Relaxed surfaces of GeBaTl2Te4 (I-42m)

Miller indices refer to the conventional cell with roughly a = 8.4 Å, c = 8.2 Å. A slab's termination, or an adsorbate's site, needn't be the most stable one. Unless it was free, the lattice is the bulk crystal's, which may come from another functional.

A (310) slab (4 Ba, 4 Ge, 16 Te and 8 Tl atoms), relaxed in r2SCAN with the first 12 atoms held:
32
Lattice="8.4281 0 0 -4.214 13.0045 0 0 0 27.4522" pbc="T T F"
Te 5.731 6.84 11.75
Ba 0 0 12.426
Ge 4.214 0 12.426
Te 1.517 6.164 13.102
Te 2.697 1.925 13.388
Tl 0 9.103 13.726
Tl 4.214 9.103 13.726
Te 6.911 3.277 14.064
Te 1.517 12.042 14.35
Ge 0 5.202 15.027
Ba 4.214 5.202 15.027
Te -2.697 11.366 15.703
Te 5.295 8.618 7.9
Te 2.238 6.064 9.218
Ba -0.252 8.466 9.655
Ge 4.004 7.867 9.919
Te 5.678 0.944 10.557
Tl 4.127 3.949 11.004
Te 2.683 9.863 11.037
Tl -0.266 4.425 11.073
Te -1.545 11.095 11.578
Tl 3.669 1.005 16.22
Te -1.411 7.031 16.282
Tl 8 1.055 16.489
Te 1.508 4.093 16.917
Te 3.022 8.16 16.951
Ba 0.207 10.208 17.248
Ge 4.382 10.332 17.76
Tl 0.673 6.487 18.774
Te 2.716 11.967 18.809
Tl 5.07 6.646 19.012
Te -2.342 9.544 19.538
